Relaxed structures: R-3m B6O(10-11) on Fm-3m MgSe(100)

3 cells of B6O(10-11) on 5 of MgSe(100), with [1-210] along [001]; the film is strained by +3.9% and +1.5% in the plane and −0.7% along its normal. The learned potential PET-MAD placed the film on the substrate, for up to three pairs of terminations. DFT then relaxed up to 6 Å on each side of the interface, with the rest of the substrate held and the rest of the film rigid, and the same atoms of each slab alone.

The interface (144 B, 35 Mg, 24 O and 35 Se atoms), relaxed in r2SCAN+rVV10:
238
Lattice="3.8544 3.8544 0 -11.5633 7.7089 0 0 0 50.4" pbc="T T F"
Se -1.921 1.92 7.572
Se -5.775 5.774 7.572
Se -1.921 5.774 7.572
Se -9.63 9.629 7.572
Se -5.775 9.629 7.572
Mg -3.849 3.851 7.785
Mg 0.005 3.851 7.785
Mg -11.558 7.705 7.785
Mg -7.704 7.705 7.785
Mg -3.849 7.705 7.785
Mg -1.926 1.928 10.308
Mg 1.928 1.928 10.308
Mg -5.781 5.783 10.308
Mg -1.926 5.783 10.308
Mg -5.781 9.637 10.308
Se -3.856 3.852 10.415
Se -0.002 3.852 10.415
Se 3.853 3.852 10.415
Se -7.71 7.706 10.415
Se -3.856 7.706 10.415
Mg 0 0 13.103
Se -1.927 1.927 13.103
Se 1.927 1.927 13.103
Mg -3.854 3.854 13.103
Mg 0 3.854 13.103
Se -5.782 5.782 13.103
Se -1.927 5.782 13.103
Mg -7.709 7.709 13.103
Mg -3.854 7.709 13.103
Se -5.782 9.636 13.103
Se 0 0 15.828
Mg -1.927 1.927 15.828
Mg 1.927 1.927 15.828
Se -3.854 3.854 15.828
Se 0 3.854 15.828
Mg -5.782 5.782 15.828
Mg -1.927 5.782 15.828
Se -7.709 7.709 15.828
Se -3.854 7.709 15.828
Mg -5.782 9.636 15.828
Mg 0 0 18.554
Se -1.927 1.927 18.554
Se 1.927 1.927 18.554
Mg -3.854 3.854 18.554
Mg 0 3.854 18.554
Se -5.782 5.782 18.554
Se -1.927 5.782 18.554
Mg -7.709 7.709 18.554
Mg -3.854 7.709 18.554
Se -5.782 9.636 18.554
Mg -1.883 5.738 21.16
Mg -5.782 5.783 21.17
Se -3.855 7.71 21.163
Mg -5.827 9.682 21.159
Mg -1.934 1.934 21.286
Se -3.802 3.802 21.28
Se -7.763 7.763 21.278
Mg -9.631 9.631 21.285
Se -0.001 0 21.555
Se 0 3.855 21.552
Se -5.787 5.787 23.646
Mg -3.858 7.711 23.718
Se -1.761 1.759 24.809
Se 1.755 2.097 24.807
Mg -0.087 3.94 24.874
Mg -7.629 11.481 24.869
Se -2.415 6.269 25.176
Se -5.301 9.154 25.178
Mg -4.505 4.504 25.457
Mg -7.063 7.061 25.465
O -0.608 4.461 26.716
O -5.787 5.785 26.719
O -7.11 10.963 26.713
B -2.022 2.021 26.875
B -3.212 7.064 26.92
B -4.507 8.36 26.922
B -9.556 9.555 26.874
B -3.257 3.255 26.953
B -8.324 8.322 26.959
B -1.565 3.63 27.444
B 0.223 5.418 27.445
B -10.008 7.937 27.444
B -7.939 10.007 27.444
B -6.687 4.881 27.472
B -4.883 6.685 27.472
B 0.849 1.723 28.271
B -0.862 2.134 28.263
B 2.129 3.003 28.271
B 1.719 4.715 28.263
B -3.426 6.002 28.346
B -8.557 7.269 28.339
B -2.15 7.278 28.346
B -7.271 8.556 28.339
B -4.303 3.011 28.35
B -3.013 4.301 28.351
B -8.145 5.569 28.356
B -5.571 8.143 28.355
B -1.562 3.587 29.193
B -6.714 4.876 29.218
B 0.266 5.415 29.193
B -4.878 6.712 29.218
B -10.024 7.994 29.194
B -7.996 10.022 29.194
B -1.932 1.931 29.709
B 1.88 1.973 29.736
B -8.369 8.368 29.739
B -3.242 3.241 29.781
B -3.233 7.086 29.75
B -4.529 8.381 29.786
O -0.593 4.446 29.95
O -5.749 5.747 29.961
O -7.038 10.89 29.959
O -1.399 1.399 31.014
O -2.684 6.539 31.014
O -7.823 7.824 31.014
B 1.242 2.612 31.201
B -3.897 3.896 31.201
B -0.07 3.922 31.238
B -5.209 5.207 31.238
B -5.182 9.036 31.201
B -6.494 10.346 31.238
B -0.431 2.266 31.77
B 1.582 4.292 31.77
B -3.557 5.577 31.77
B -8.696 6.862 31.77
B -1.716 7.405 31.77
B -6.855 8.69 31.77
B 1.006 1.571 32.633
B 2.28 2.849 32.631
B -4.133 2.856 32.633
B -2.859 4.134 32.631
B -7.999 5.418 32.631
B -5.418 7.995 32.633
B -1.155 3.724 32.654
B -6.294 5.009 32.654
B 0.116 5 32.655
B -5.023 6.285 32.655
B -10.162 7.57 32.655
B -7.579 10.149 32.654
B -0.455 2.283 33.517
B 1.557 4.309 33.52
B -3.582 5.594 33.52
B -8.722 6.878 33.52
B -1.74 7.423 33.517
B -6.879 8.707 33.517
B 1.197 2.651 34.051
B -3.942 3.936 34.051
B -0.122 3.961 34.084
B -5.261 5.246 34.084
B -5.227 9.075 34.051
B -6.546 10.385 34.084
O -1.327 1.318 34.272
O -2.612 6.457 34.272
O -7.752 7.742 34.272
O 1.741 2.114 35.336
O -3.398 3.398 35.336
O -4.683 8.537 35.336
B -0.757 4.61 35.523
B -5.896 5.895 35.523
B -7.181 11.034 35.523
B -0.783 0.781 35.56
B -2.068 5.921 35.56
B -7.208 7.205 35.56
B 0.868 1.152 36.092
B 2.709 2.98 36.092
B -2.43 4.265 36.092
B -7.569 5.549 36.092
B -0.416 6.291 36.092
B -5.556 7.576 36.092
B -0.598 1.86 36.977
B -0.993 3.57 36.955
B 1.986 4.438 36.976
B 0.281 4.848 36.953
B -6.132 4.854 36.955
B -3.153 5.723 36.976
B -4.858 6.132 36.953
B -8.293 7.008 36.976
B -1.883 6.999 36.977
B -9.997 7.417 36.953
B -7.022 8.284 36.977
B -7.417 9.993 36.955
B 0.843 1.168 37.842
B 2.685 2.997 37.839
B -2.454 4.282 37.839
B -7.593 5.567 37.839
B -0.442 6.308 37.842
B -5.581 7.592 37.842
B -0.836 0.821 38.406
B -0.802 4.65 38.373
B -5.941 5.935 38.373
B -2.121 5.96 38.406
B -7.26 7.245 38.406
B -7.226 11.074 38.373
O 1.813 2.032 38.594
O -3.326 3.317 38.594
O -4.611 8.456 38.594
O -0.256 4.105 39.643
O -5.396 5.39 39.643
O -6.68 10.53 39.643
B -1.482 1.476 39.839
B -2.767 6.615 39.839
B -7.907 7.9 39.839
B -2.777 2.77 39.877
B -4.062 7.909 39.877
B -9.201 9.194 39.877
B -1.123 3.144 40.392
B -6.262 4.429 40.392
B 0.705 4.971 40.395
B -4.435 6.256 40.395
B -9.574 7.541 40.395
B -7.546 9.568 40.392
B 1.256 1.306 41.28
B -0.412 1.701 41.266
B -3.883 2.591 41.28
B 2.544 2.591 41.278
B -2.595 3.876 41.278
B 2.15 4.261 41.268
B -7.734 5.161 41.278
B -2.989 5.545 41.268
B -8.128 6.83 41.268
B -1.697 6.84 41.266
B -5.168 7.73 41.28
B -6.836 8.125 41.266
B -1.079 3.206 42.152
B -6.218 4.491 42.152
B 0.638 4.926 42.151
B -4.501 6.211 42.151
B -9.64 7.496 42.151
B -7.503 9.63 42.152
B -1.575 1.569 42.563
B -2.714 2.708 42.551
B -2.86 6.708 42.563
B -3.999 7.847 42.551
B -7.999 7.992 42.563
B -9.138 9.132 42.551
O -0.221 4.067 42.855
O -5.36 5.352 42.855
O -6.645 10.492 42.855

The strained slab of R-3m B6O(10-11) alone (144 B and 24 O atoms), relaxed in r2SCAN+rVV10:
168
Lattice="3.8544 3.8544 0 -11.5633 7.7089 0 0 0 30.24" pbc="T T F"
O -0.652 4.501 7.026
O -5.791 5.786 7.025
O -7.075 10.925 7.026
B -2.005 2 7.367
B -3.147 3.142 7.375
B -3.29 7.139 7.367
B -4.432 8.282 7.375
B -8.429 8.424 7.367
B -9.571 9.566 7.375
B -1.5 3.641 7.743
B -6.639 4.926 7.743
B 0.21 5.348 7.744
B -4.929 6.633 7.744
B -10.069 7.918 7.744
B -7.924 10.065 7.744
B 0.842 1.708 8.644
B -0.857 2.145 8.627
B -4.297 2.993 8.644
B 2.142 3.01 8.646
B -2.998 4.295 8.646
B 1.704 4.703 8.63
B -8.137 5.58 8.646
B -3.435 5.989 8.63
B -8.574 7.273 8.629
B -2.142 7.284 8.627
B -5.582 8.132 8.644
B -7.281 8.569 8.627
B -1.562 3.602 9.516
B -6.702 4.886 9.516
B 0.25 5.411 9.517
B -4.89 6.696 9.517
B -10.029 7.981 9.517
B -7.986 10.025 9.516
B -1.942 1.937 10.045
B -3.227 7.077 10.045
B -8.366 8.361 10.045
B 1.888 1.962 10.076
B -3.251 3.248 10.076
B -4.536 8.386 10.076
O -0.611 4.46 10.287
O -5.751 5.745 10.287
O -7.035 10.885 10.287
O -1.4 1.397 11.33
O -2.685 6.536 11.33
O -7.824 7.821 11.33
B 1.241 2.609 11.517
B -3.898 3.894 11.517
B -5.183 9.033 11.517
B -0.07 3.919 11.554
B -5.21 5.204 11.554
B -6.494 10.344 11.554
B -0.432 2.263 12.086
B 1.582 4.29 12.086
B -3.558 5.575 12.086
B -8.697 6.859 12.086
B -1.717 7.403 12.086
B -6.856 8.688 12.086
B 1.005 1.568 12.949
B 2.279 2.846 12.947
B -4.134 2.853 12.949
B -2.86 4.131 12.947
B -7.999 5.416 12.947
B -5.419 7.992 12.949
B -1.155 3.722 12.97
B -6.295 5.007 12.97
B 0.115 4.998 12.971
B -5.024 6.282 12.971
B -10.163 7.567 12.971
B -7.579 10.146 12.97
B -0.456 2.281 13.833
B 1.556 4.306 13.836
B -3.583 5.591 13.836
B -8.722 6.876 13.836
B -1.741 7.42 13.833
B -6.88 8.705 13.833
B 1.196 2.649 14.367
B -3.943 3.934 14.367
B -0.123 3.959 14.4
B -5.262 5.244 14.4
B -5.228 9.073 14.367
B -6.547 10.383 14.4
O -1.328 1.316 14.588
O -2.613 6.455 14.588
O -7.752 7.74 14.588
O 1.74 2.111 15.652
O -3.399 3.396 15.652
O -4.684 8.535 15.652
B -0.757 4.608 15.839
B -5.897 5.893 15.839
B -7.181 11.032 15.839
B -0.784 0.779 15.876
B -2.069 5.918 15.876
B -7.208 7.203 15.876
B 0.868 1.149 16.408
B 2.709 2.977 16.408
B -2.431 4.262 16.408
B -7.57 5.547 16.408
B -0.417 6.289 16.408
B -5.556 7.573 16.408
B -0.599 1.857 17.293
B -0.993 3.567 17.271
B 1.985 4.436 17.292
B 0.28 4.845 17.269
B -6.133 4.852 17.271
B -3.154 5.721 17.292
B -4.859 6.13 17.269
B -8.293 7.006 17.292
B -1.883 6.996 17.293
B -9.998 7.415 17.269
B -7.023 8.281 17.293
B -7.417 9.991 17.271
B 0.842 1.166 18.158
B 2.684 2.995 18.155
B -2.455 4.279 18.155
B -7.594 5.564 18.155
B -0.443 6.305 18.158
B -5.582 7.59 18.158
B -0.837 0.818 18.722
B -0.803 4.648 18.689
B -5.942 5.933 18.689
B -2.122 5.957 18.722
B -7.261 7.242 18.722
B -7.227 11.072 18.689
O 1.812 2.03 18.91
O -3.327 3.314 18.91
O -4.612 8.454 18.91
O -0.257 4.103 19.959
O -5.396 5.388 19.959
O -6.681 10.527 19.959
B -1.483 1.473 20.155
B -2.778 2.767 20.193
B -2.768 6.612 20.155
B -7.907 7.897 20.155
B -4.062 7.906 20.193
B -9.202 9.191 20.193
B -1.123 3.142 20.708
B -6.263 4.427 20.708
B 0.704 4.969 20.71
B -4.436 6.253 20.71
B -9.575 7.538 20.71
B -7.547 9.566 20.708
B 1.255 1.304 21.596
B -0.413 1.699 21.582
B 2.543 2.589 21.593
B -2.596 3.874 21.593
B 2.15 4.258 21.584
B -7.735 5.159 21.593
B -2.99 5.543 21.584
B -0.029 6.443 21.596
B -8.129 6.828 21.584
B -1.698 6.838 21.582
B -5.169 7.728 21.596
B -6.837 8.123 21.582
B -1.08 3.203 22.468
B -6.219 4.488 22.468
B 0.637 4.924 22.467
B -4.502 6.208 22.467
B -9.641 7.493 22.467
B -7.504 9.627 22.468
B -1.576 1.566 22.879
B -2.715 2.705 22.868
B -2.861 6.705 22.879
B -3.999 7.845 22.868
B -8 7.99 22.879
B -9.139 9.13 22.868
O -0.222 4.065 23.171
O -5.361 5.35 23.171
O -6.646 10.489 23.171
